Relaxed structures from a DFT study of Hf(OEt)4 adsorbed on TiN(111), with a full layer of NH in the places of the next N

They can include metastable forms and reference structures, such as a clean host or a free molecule. Learned potentials proposed many of the starting structures, and made any amorphous part.

A slab (C8H39HfN76O23Ti76), relaxed in rev-vdW-DF2 with the first 76 atoms held:
223
Lattice="13.0385 0 0 -6.5193 11.2917 0 0 0 34.0476" pbc="T T F"
O 1.715 0.198 5.007
O 6.863 0.792 5.007
O 12.009 1.387 5.007
O 4.118 1.981 5.007
O 9.264 2.576 5.007
O 1.373 3.169 5.007
O 6.519 3.764 5.007
O -1.373 4.358 5.007
O 3.774 4.953 5.007
O 8.921 5.547 5.007
O 1.029 6.142 5.007
O 6.177 6.735 5.007
O -1.715 7.329 5.007
O 3.431 7.924 5.007
O -4.46 8.518 5.007
O 0.686 9.113 5.007
O 5.833 9.707 5.007
O -2.059 10.301 5.007
O 3.088 10.895 5.007
Ti 3.431 0.397 5.958
Ti 8.578 0.99 5.958
Ti 0.686 1.585 5.958
Ti 5.833 2.179 5.958
Ti 10.979 2.773 5.958
Ti 3.088 3.368 5.958
Ti 8.234 3.962 5.958
Ti 0.344 4.556 5.958
Ti 5.49 5.15 5.958
Ti -2.401 5.745 5.958
Ti 2.745 6.339 5.958
Ti 7.892 6.934 5.958
Ti 0 7.527 5.958
Ti 5.147 8.122 5.958
Ti -2.745 8.716 5.958
Ti 2.401 9.311 5.958
Ti -5.49 9.905 5.958
Ti -0.344 10.5 5.958
Ti 4.804 11.094 5.958
N 0 0 7.18
N 5.147 0.595 7.18
N 10.293 1.189 7.18
N 2.401 1.782 7.18
N 7.549 2.377 7.18
N -0.344 2.971 7.18
N 4.804 3.566 7.18
N 9.951 4.16 7.18
N 2.059 4.755 7.18
N 7.205 5.348 7.18
N -0.686 5.943 7.18
N 4.46 6.537 7.18
N -3.431 7.132 7.18
N 1.715 7.726 7.18
N 6.863 8.321 7.18
N -1.029 8.915 7.18
N 4.118 9.508 7.18
N -3.774 10.103 7.18
N 1.373 10.697 7.18
Ti 1.715 0.198 8.401
Ti 6.863 0.792 8.401
Ti 12.009 1.387 8.401
Ti 4.118 1.981 8.401
Ti 9.264 2.576 8.401
Ti 1.373 3.169 8.401
Ti 6.519 3.764 8.401
Ti -1.373 4.358 8.401
Ti 3.774 4.953 8.401
Ti 8.921 5.547 8.401
Ti 1.029 6.142 8.401
Ti 6.177 6.735 8.401
Ti -1.715 7.329 8.401
Ti 3.431 7.924 8.401
Ti -4.46 8.518 8.401
Ti 0.686 9.113 8.401
Ti 5.833 9.707 8.401
Ti -2.059 10.301 8.401
Ti 3.088 10.895 8.401
N 3.429 0.4 9.624
N 8.579 0.99 9.623
N 0.686 1.584 9.623
N 5.833 2.179 9.623
N 10.979 2.771 9.622
N 3.09 3.369 9.624
N 8.233 3.958 9.623
N 0.345 4.556 9.621
N 5.49 5.151 9.624
N -2.403 5.743 9.619
N 2.751 6.34 9.624
N 7.893 6.934 9.623
N 0.002 7.528 9.62
N 5.147 8.123 9.625
N -2.746 8.718 9.62
N 2.405 9.311 9.623
N -5.49 9.907 9.624
N -0.344 10.501 9.623
N 4.804 11.094 9.625
Ti 5.145 0.597 10.846
Ti 10.296 1.189 10.848
Ti -0.345 2.97 10.844
Ti 4.808 3.564 10.846
Ti 9.948 4.153 10.84
Ti 2.063 4.758 10.845
Ti 7.208 5.346 10.844
Ti -0.688 5.946 10.841
Ti -3.421 7.133 10.845
Ti 1.725 7.726 10.841
Ti 6.863 8.325 10.844
Ti -1.03 8.913 10.841
Ti -3.775 10.109 10.846
Ti 1.377 10.698 10.842
Ti 2.399 1.792 10.854
Ti 7.545 2.369 10.854
Ti 4.471 6.537 10.857
Ti 4.117 9.511 10.851
Ti -6.519 11.29 10.853
N 1.716 0.199 12.074
N 6.859 0.784 12.069
N 12.007 1.387 12.071
N 4.117 1.983 12.071
N 9.264 2.573 12.07
N 1.369 3.177 12.067
N 6.518 3.765 12.071
N -1.378 4.354 12.054
N 3.775 4.956 12.073
N 8.925 5.541 12.053
N 1.037 6.143 12.054
N 6.187 6.738 12.07
N -1.714 7.331 12.068
N 3.431 7.923 12.075
N -4.455 8.526 12.059
N 0.688 9.108 12.052
N 5.836 9.707 12.073
N -2.066 10.3 12.06
N 3.086 10.894 12.071
Ti 3.426 0.395 13.316
Ti 8.575 0.983 13.307
Ti 0.683 1.591 13.305
Ti 5.83 2.18 13.306
Ti 10.976 2.779 13.309
Ti 3.09 3.379 13.305
Ti 8.241 3.965 13.302
Ti 0.35 4.55 13.261
Ti 5.5 5.153 13.312
Ti -2.402 5.73 13.273
Ti 2.736 6.357 13.333
Ti 7.887 6.936 13.261
Ti 0.001 7.515 13.264
Ti 5.155 8.13 13.308
Ti -2.745 8.724 13.295
Ti 2.394 9.297 13.314
Ti -5.478 9.908 13.317
Ti -0.344 10.508 13.263
Ti 4.804 11.096 13.31
N -0.001 0.005 14.383
N 5.148 0.585 14.375
N 10.29 1.188 14.385
N 2.401 1.791 14.38
N 7.548 2.376 14.38
N -0.343 2.987 14.377
N 4.806 3.568 14.386
N 9.952 4.17 14.384
N 2.045 4.76 14.382
N 7.223 5.361 14.378
N -0.71 5.973 14.409
N 4.469 6.538 14.383
N -3.383 7.14 14.398
N 1.709 7.725 14.371
N 6.878 8.314 14.38
N -1.049 8.87 14.416
N 4.12 9.512 14.381
N -3.773 10.102 14.384
N 1.354 10.682 14.382
H -0.452 5.51 15.303
H -3.914 6.93 15.29
H -0.662 9.281 15.281
H 5.171 0.576 15.399
H 10.293 1.202 15.409
H 2.398 1.792 15.404
H 7.563 2.39 15.404
H -0.339 2.998 15.402
H 4.807 3.566 15.41
H 9.942 4.226 15.408
H 2.016 4.763 15.407
H 7.275 5.378 15.402
H 4.457 6.547 15.408
H 1.374 7.765 15.358
H 6.9 8.293 15.405
H 4.092 9.499 15.405
H -3.648 9.954 15.396
H 1.364 10.663 15.407
H -6.499 11.285 15.407
Hf -1.805 7.293 16.201
O 0.089 7.966 16.729
H 3.256 0.275 16.849
O -3.65 6.606 16.927
O -1.14 5.603 17.115
O -2.457 8.994 17.087
H -0.989 10.471 17.058
H 2.722 8.281 17.188
H -1.439 3.567 17.253
H 8.268 8.239 17.537
H 7.459 6.644 17.64
C -1.858 10.12 17.665
C -1.68 4.507 17.803
H 10.253 4.587 17.838
C 8.429 7.169 17.787
C -2.862 11.257 17.828
H 1.833 9.68 17.851
C 0.749 7.8 17.96
C 2.043 8.607 17.993
H 0.967 6.725 18.127
H 4.129 0.84 18.304
H -3.706 10.933 18.455
H -1.44 9.865 18.66
H 0.1 8.117 18.804
H 2.562 8.482 18.956
H -0.027 4.321 19.198
C -1.124 4.41 19.218
C 8.837 7.066 19.252
H -3.258 7.608 19.415
H 8.984 6.015 19.543
H -1.537 3.534 19.742
H -1.383 5.313 19.79
H 8.066 7.503 19.905

A slab (C8H39HfN76O23Ti76), relaxed in vdW-DF2 with the first 76 atoms held:
223
Lattice="13.3432 0 0 -6.6716 11.5556 0 0 0 34.8432" pbc="T T F"
O 1.756 0.203 5.124
O 7.023 0.811 5.124
O 12.289 1.419 5.124
O 4.214 2.027 5.124
O 9.48 2.636 5.124
O 1.405 3.243 5.124
O 6.671 3.852 5.124
O -1.405 4.46 5.124
O 3.862 5.069 5.124
O 9.13 5.676 5.124
O 1.054 6.285 5.124
O 6.321 6.893 5.124
O -1.756 7.5 5.124
O 3.511 8.109 5.124
O -4.564 8.717 5.124
O 0.702 9.326 5.124
O 5.97 9.933 5.124
O -2.107 10.542 5.124
O 3.16 11.15 5.124
Ti 3.511 0.406 6.098
Ti 8.778 1.014 6.098
Ti 0.702 1.622 6.098
Ti 5.97 2.23 6.098
Ti 11.236 2.838 6.098
Ti 3.16 3.446 6.098
Ti 8.427 4.055 6.098
Ti 0.351 4.663 6.098
Ti 5.618 5.271 6.098
Ti -2.457 5.879 6.098
Ti 2.809 6.487 6.098
Ti 8.076 7.096 6.098
Ti 0 7.703 6.098
Ti 5.267 8.312 6.098
Ti -2.809 8.92 6.098
Ti 2.458 9.529 6.098
Ti -5.618 10.136 6.098
Ti -0.352 10.745 6.098
Ti 4.916 11.353 6.098
N 0 0 7.348
N 5.268 0.609 7.348
N 10.534 1.216 7.348
N 2.458 1.824 7.348
N 7.725 2.433 7.348
N -0.352 3.041 7.348
N 4.916 3.649 7.348
N 10.183 4.257 7.348
N 2.107 4.866 7.348
N 7.373 5.473 7.348
N -0.702 6.082 7.348
N 4.564 6.69 7.348
N -3.511 7.299 7.348
N 1.756 7.906 7.348
N 7.023 8.515 7.348
N -1.054 9.123 7.348
N 4.214 9.73 7.348
N -3.862 10.339 7.348
N 1.405 10.947 7.348
Ti 1.756 0.203 8.597
Ti 7.023 0.811 8.597
Ti 12.289 1.419 8.597
Ti 4.214 2.027 8.597
Ti 9.48 2.636 8.597
Ti 1.405 3.243 8.597
Ti 6.671 3.852 8.597
Ti -1.405 4.46 8.597
Ti 3.862 5.069 8.597
Ti 9.13 5.676 8.597
Ti 1.054 6.285 8.597
Ti 6.321 6.893 8.597
Ti -1.756 7.5 8.597
Ti 3.511 8.109 8.597
Ti -4.564 8.717 8.597
Ti 0.702 9.326 8.597
Ti 5.97 9.933 8.597
Ti -2.107 10.542 8.597
Ti 3.16 11.15 8.597
N 8.779 1.014 9.847
N 0.702 1.624 9.848
N 11.235 2.84 9.849
N 3.161 3.445 9.847
N 8.428 4.052 9.843
N 0.352 4.663 9.847
N 5.618 5.269 9.845
N -2.456 5.879 9.847
N 2.816 6.488 9.85
N 8.077 7.095 9.845
N 0.002 7.703 9.846
N 5.265 8.314 9.844
N -2.808 8.921 9.847
N 2.457 9.529 9.848
N -5.618 10.141 9.844
N -0.352 10.743 9.849
N 4.917 11.354 9.847
N 3.51 0.402 9.85
N 5.968 2.228 9.85
Ti 0.001 0.004 11.099
Ti 5.266 0.607 11.103
Ti 10.538 1.216 11.099
Ti 2.461 1.827 11.103
Ti 7.725 2.432 11.1
Ti -0.352 3.039 11.101
Ti 4.913 3.652 11.099
Ti 10.177 4.264 11.107
Ti 2.108 4.865 11.094
Ti 7.38 5.462 11.089
Ti -0.7 6.083 11.105
Ti 4.585 6.692 11.115
Ti -3.506 7.296 11.089
Ti 1.759 7.905 11.093
Ti 7.023 8.526 11.082
Ti -1.054 9.113 11.109
Ti 4.213 9.732 11.1
Ti -3.864 10.328 11.113
Ti 1.407 10.953 11.098
N 1.756 0.203 12.348
N 7.022 0.809 12.346
N 12.289 1.421 12.348
N 4.213 2.023 12.349
N 9.481 2.639 12.347
N 1.406 3.242 12.345
N 6.673 3.855 12.348
N -1.407 4.46 12.343
N 3.866 5.066 12.348
N 9.136 5.679 12.341
N 1.057 6.286 12.342
N 6.319 6.895 12.333
N 3.512 8.111 12.346
N -4.559 8.717 12.336
N 0.706 9.323 12.341
N 5.968 9.934 12.344
N 3.159 11.153 12.346
N -1.766 7.497 12.357
N -2.115 10.532 12.354
Ti 8.011 7.104 13.488
Ti 3.502 0.394 13.639
Ti 8.775 1.015 13.617
Ti 0.697 1.624 13.622
Ti 5.969 2.224 13.614
Ti 11.232 2.849 13.622
Ti 3.163 3.445 13.618
Ti 8.429 4.065 13.633
Ti 0.361 4.66 13.608
Ti 5.624 5.263 13.634
Ti -2.435 5.878 13.612
Ti 2.816 6.485 13.61
Ti 0.008 7.696 13.62
Ti 5.264 8.325 13.632
Ti -2.804 8.929 13.635
Ti 2.455 9.526 13.616
Ti -5.627 10.137 13.617
Ti -0.354 10.741 13.617
Ti 4.909 11.364 13.615
N 13.339 0 14.692
N 5.267 0.606 14.695
N 10.531 1.218 14.694
N 2.457 1.826 14.697
N 7.725 2.434 14.692
N -0.353 3.047 14.695
N 4.918 3.648 14.698
N 10.179 4.26 14.688
N 2.112 4.864 14.691
N 7.384 5.488 14.685
N -0.681 6.075 14.685
N 4.57 6.692 14.695
N 1.759 7.905 14.689
N 7.028 8.513 14.679
N -1.044 9.129 14.674
N 4.211 9.733 14.697
N -3.874 10.339 14.683
N 1.402 10.948 14.69
N -3.423 7.292 14.905
H 9.019 6.976 15.308
H 5.271 0.584 15.715
H 10.533 1.232 15.714
H 2.457 1.827 15.716
H 7.734 2.448 15.711
H -0.358 3.066 15.715
H 4.927 3.64 15.718
H 10.231 4.34 15.704
H 2.096 4.872 15.711
H 7.424 5.53 15.706
H -0.709 5.961 15.701
H 4.578 6.694 15.715
H 1.759 7.887 15.708
H 7.071 8.486 15.698
H -0.952 9.094 15.696
H 4.217 9.742 15.716
H -3.906 10.197 15.697
H 1.396 10.952 15.71
H 6.677 11.534 15.712
Hf -2.941 7.452 17.082
H 1.928 0.227 17.346
H 1.303 9.502 17.398
O -2.143 5.627 17.54
H 0.615 7.072 17.45
O -1.098 8.249 17.529
O 8.587 6.688 17.629
O -3.697 9.299 17.579
H 6.527 6.731 17.74
H -2.39 10.913 17.665
H -2.005 3.584 17.776
C 0.129 7.813 18.107
C -3.236 10.485 18.227
H 9.785 4.3 18.266
C -2.467 4.452 18.275
C 7.4 7.116 18.293
H 7.345 8.215 18.283
C 1.075 9 18.343
C -4.367 11.518 18.339
H 2.66 0.874 18.83
H 2.016 8.663 18.79
H -5.199 11.112 18.92
H 0.612 9.729 19.012
H -0.067 7.302 19.059
H -2.857 10.241 19.228
C -1.97 4.532 19.724
H -0.888 4.684 19.75
C 7.355 6.605 19.739
H 7.414 5.514 19.762
H -2.449 5.367 20.242
H 6.429 6.916 20.232
H 11.138 3.611 20.266
H 8.199 7.006 20.307
